Relaxed structures: Pnma Ba3GeO(010) on Ibam Ba2ZnSb2(011)

2 cells of Ba3GeO(010) on 2 of Ba2ZnSb2(011), with [001] along [100]; the film is strained by +4.1% and −4.0% in the plane and +0.2% along its normal. The learned potential PET-MAD placed the film on the substrate, for up to three pairs of terminations. DFT then relaxed up to 6 Å on each side of the interface, with the rest of the substrate held and the rest of the film rigid, and the same atoms of each slab alone.

The interface (92 Ba, 20 Ge, 20 O, 32 Sb and 16 Zn atoms), relaxed in r2SCAN+rVV10:
180
Lattice="7.2047 0 0 0 15.7941 0 0 0 64.8" pbc="T T F"
Sb 5.689 2.037 6.694
Sb 2.087 9.934 6.694
Ba 2.033 1.738 6.874
Ba 5.635 9.636 6.874
Zn 6.7 4.195 7.59
Zn 3.098 12.092 7.59
Ba 2.128 6.86 8.262
Ba 5.73 14.757 8.262
Sb 5.758 6.5 8.421
Sb 2.156 14.397 8.421
Sb 1.433 3.697 9.681
Sb 5.036 11.594 9.681
Ba 4.929 3.244 10.053
Ba 1.327 11.141 10.053
Zn 7.175 5.801 10.652
Zn 3.573 13.698 10.652
Ba 1.455 0.457 11.365
Ba 5.057 8.354 11.365
Sb 5.082 0.078 11.532
Sb 1.48 7.976 11.532
Sb 5.725 5.166 12.913
Sb 2.123 13.063 12.913
Ba 2.139 4.831 13.078
Ba 5.741 12.728 13.078
Zn 0 7.339 13.786
Zn 3.602 15.236 13.786
Ba 5.741 1.951 14.493
Ba 2.139 9.848 14.493
Sb 2.123 1.616 14.658
Sb 5.725 9.513 14.658
Sb 1.48 6.703 16.04
Sb 5.082 14.6 16.04
Ba 5.066 6.368 16.204
Ba 1.464 14.265 16.204
Zn 3.602 0.98 16.912
Zn 0 8.877 16.912
Ba 1.464 3.488 17.62
Ba 5.066 11.385 17.62
Sb 5.082 3.153 17.785
Sb 1.48 11.05 17.785
Sb 2.123 0.343 19.166
Sb 5.725 8.24 19.166
Ba 5.741 0.008 19.331
Ba 2.139 7.905 19.331
Zn 3.602 2.517 20.039
Zn 0 10.414 20.039
Ba 5.741 5.025 20.747
Ba 2.139 12.922 20.747
Sb 2.123 4.69 20.912
Sb 5.725 12.587 20.912
Sb 5.082 1.881 22.293
Sb 1.48 9.778 22.293
Ba 1.464 1.545 22.458
Ba 5.066 9.442 22.458
Zn 3.602 4.054 23.166
Zn 0 11.951 23.166
Ba 1.464 6.563 23.874
Ba 5.066 14.46 23.874
Sb 5.082 6.227 24.039
Sb 1.48 14.124 24.039
Sb 5.687 11.301 25.346
Sb 2.159 3.473 25.44
Ba 5.731 3.112 25.626
Ba 2.092 10.987 25.575
Zn 7.177 13.518 26.274
Zn 3.632 5.663 26.368
Ba 2.052 0.206 26.932
Ba 5.986 8.152 26.934
Sb 5.597 15.652 27.125
Sb 2.233 7.839 27.308
Ba 4.92 12.446 28.402
Sb 1.292 12.765 28.514
Sb 5.144 5.095 28.71
Ba 1.583 4.577 28.88
Zn 3.95 7.437 29.258
Zn 6.919 14.956 29.519
Sb 1.366 1.353 30.014
Ba 5.101 1.873 30.142
Sb 5.215 9.289 30.568
Ba 1.711 9.96 30.759
O 1.607 4.942 31.424
Ba 2.36 14.287 31.53
Ba 6.913 6.294 31.92
Ba 6.189 12.377 31.954
O 1.368 12.047 32.058
Ba 3.486 6.033 32.353
Ba 1.5 2.853 33.035
Ge 5.379 3.75 34.028
Ge 1.548 8.194 34.26
Ba 4.931 8.872 34.274
Ba 5.056 0.275 34.41
Ba 1.929 11.956 34.481
Ge 1.611 15.63 34.617
Ge 5.195 12.079 34.932
Ba 6.904 5.85 36.273
Ba 0.178 2.069 36.679
Ba 0.133 9.8 36.785
Ba 6.891 13.893 36.82
O 5.276 0.381 37.03
O 5.271 8.213 36.97
O 1.582 4.281 37.213
O 1.628 12.124 37.186
Ba 3.75 2.623 37.436
Ba 3.161 6.57 37.434
Ba 3.75 10.52 37.436
Ba 3.161 14.467 37.434
Ba 5.766 0.138 39.703
Ge 1.775 0.663 39.704
Ba 1.147 4.085 39.706
Ge 5.138 4.61 39.703
Ba 5.766 8.035 39.703
Ge 1.775 8.56 39.704
Ba 1.147 11.982 39.706
Ge 5.138 12.507 39.703
Ba 3.75 2.617 41.973
Ba 3.165 6.569 41.971
Ba 3.75 10.514 41.973
Ba 3.165 14.467 41.971
O 5.257 0.31 42.386
O 1.655 4.254 42.386
O 5.257 8.207 42.386
O 1.655 12.151 42.386
Ba 0.141 1.942 42.801
Ba 6.772 5.891 42.802
Ba 0.141 9.839 42.801
Ba 6.772 13.788 42.802
Ba 4.747 0.475 45.067
Ge 5.382 3.899 45.068
Ba 2.167 4.422 45.065
Ge 1.531 7.848 45.069
Ba 4.747 8.372 45.067
Ge 5.382 11.796 45.068
Ba 2.167 12.319 45.065
Ge 1.531 15.745 45.069
Ba 0.142 1.949 47.33
Ba 6.769 5.892 47.332
Ba 0.142 9.846 47.33
Ba 6.769 13.789 47.332
O 5.257 0.309 47.746
O 1.657 4.255 47.746
O 5.257 8.207 47.746
O 1.657 12.152 47.746
Ba 3.75 2.623 48.16
Ba 3.161 6.57 48.159
Ba 3.75 10.52 48.16
Ba 3.161 14.467 48.159
Ba 5.766 0.138 50.427
Ge 1.775 0.663 50.428
Ba 1.147 4.085 50.43
Ge 5.138 4.61 50.428
Ba 5.766 8.035 50.427
Ge 1.775 8.56 50.428
Ba 1.147 11.982 50.43
Ge 5.138 12.507 50.428
Ba 3.75 2.617 52.698
Ba 3.165 6.569 52.695
Ba 3.75 10.514 52.698
Ba 3.165 14.467 52.695
O 1.717 4.24 53.103
O 1.717 12.137 53.103
O 5.193 0.298 53.184
O 5.193 8.195 53.184
Ba 0.17 1.921 53.528
Ba 0.17 9.818 53.528
Ba 6.825 5.827 53.566
Ba 6.825 13.724 53.566
Ba 4.648 0.497 55.737
Ge 1.462 7.796 55.735
Ba 4.648 8.394 55.737
Ge 1.462 15.693 55.735
Ge 5.577 3.751 55.761
Ge 5.577 11.648 55.761
Ba 2.421 4.437 55.923
Ba 2.421 12.334 55.923
Ba 0.299 2.03 58.041
Ba 6.915 5.784 57.984
Ba 0.299 9.927 58.041
Ba 6.915 13.681 57.984
O 1.277 4.101 58.112
O 1.277 11.998 58.112

The strained slab of Pnma Ba3GeO(010) alone (60 Ba, 20 Ge and 20 O atoms), relaxed in r2SCAN+rVV10:
100
Lattice="7.2047 0 0 0 15.7941 0 0 0 40.32" pbc="T T F"
O 1.241 4.145 7.068
O 1.241 12.042 7.068
Ba 0.317 2.048 7.153
Ba 6.858 5.808 7.247
Ba 0.316 9.945 7.153
Ba 6.859 13.705 7.247
Ba 2.405 4.437 9.279
Ba 2.405 12.334 9.279
Ba 4.641 0.5 9.514
Ge 5.59 3.778 9.463
Ge 1.417 7.836 9.464
Ba 4.641 8.398 9.515
Ge 5.59 11.676 9.463
Ge 1.417 15.733 9.464
Ba 0.164 1.977 11.697
Ba 6.825 5.873 11.667
Ba 0.164 9.874 11.697
Ba 6.825 13.77 11.667
O 5.179 0.341 12.039
O 5.179 8.238 12.039
O 1.702 4.28 12.126
O 1.702 12.177 12.126
Ba 3.74 2.655 12.536
Ba 3.151 6.603 12.535
Ba 3.74 10.552 12.536
Ba 3.151 14.5 12.535
Ba 5.756 0.171 14.803
Ge 1.765 0.696 14.804
Ba 1.137 4.118 14.806
Ge 5.128 4.643 14.804
Ba 5.756 8.068 14.803
Ge 1.765 8.593 14.804
Ba 1.137 12.015 14.806
Ge 5.128 12.54 14.804
Ba 3.74 2.65 17.073
Ba 3.155 6.602 17.071
Ba 3.74 10.547 17.073
Ba 3.155 14.499 17.071
O 5.247 0.343 17.486
O 1.645 4.287 17.487
O 5.247 8.24 17.486
O 1.645 12.184 17.487
Ba 0.131 1.975 17.902
Ba 6.762 5.924 17.902
Ba 0.131 9.872 17.902
Ba 6.762 13.821 17.902
Ba 4.737 0.508 20.167
Ge 5.372 3.932 20.168
Ba 2.157 4.455 20.165
Ge 1.521 7.881 20.169
Ba 4.737 8.405 20.167
Ge 5.372 11.829 20.168
Ba 2.157 12.352 20.165
Ge 1.521 15.778 20.169
Ba 0.131 1.982 22.43
Ba 6.759 5.925 22.433
Ba 0.131 9.879 22.43
Ba 6.759 13.822 22.433
O 5.247 0.342 22.847
O 1.647 4.287 22.846
O 5.247 8.239 22.847
O 1.647 12.185 22.846
Ba 3.74 2.655 23.26
Ba 3.151 6.603 23.259
Ba 3.74 10.552 23.26
Ba 3.151 14.5 23.259
Ba 5.756 0.171 25.528
Ge 1.765 0.696 25.529
Ba 1.137 4.118 25.53
Ge 5.128 4.643 25.528
Ba 5.756 8.068 25.528
Ge 1.765 8.593 25.529
Ba 1.137 12.015 25.53
Ge 5.128 12.54 25.528
Ba 3.74 2.65 27.798
Ba 3.155 6.602 27.796
Ba 3.74 10.547 27.798
Ba 3.155 14.499 27.796
O 1.707 4.273 28.203
O 1.707 12.17 28.203
O 5.183 0.331 28.285
O 5.183 8.228 28.285
Ba 0.16 1.954 28.628
Ba 0.16 9.851 28.628
Ba 6.815 5.86 28.667
Ba 6.815 13.757 28.667
Ba 4.638 0.53 30.837
Ge 1.452 7.829 30.835
Ba 4.638 8.427 30.837
Ge 1.452 15.726 30.835
Ge 5.567 3.784 30.861
Ge 5.567 11.681 30.861
Ba 2.411 4.47 31.024
Ba 2.411 12.367 31.024
Ba 0.289 2.063 33.142
Ba 6.904 5.817 33.085
Ba 0.289 9.96 33.142
Ba 6.904 13.714 33.085
O 1.267 4.133 33.212
O 1.267 12.031 33.212
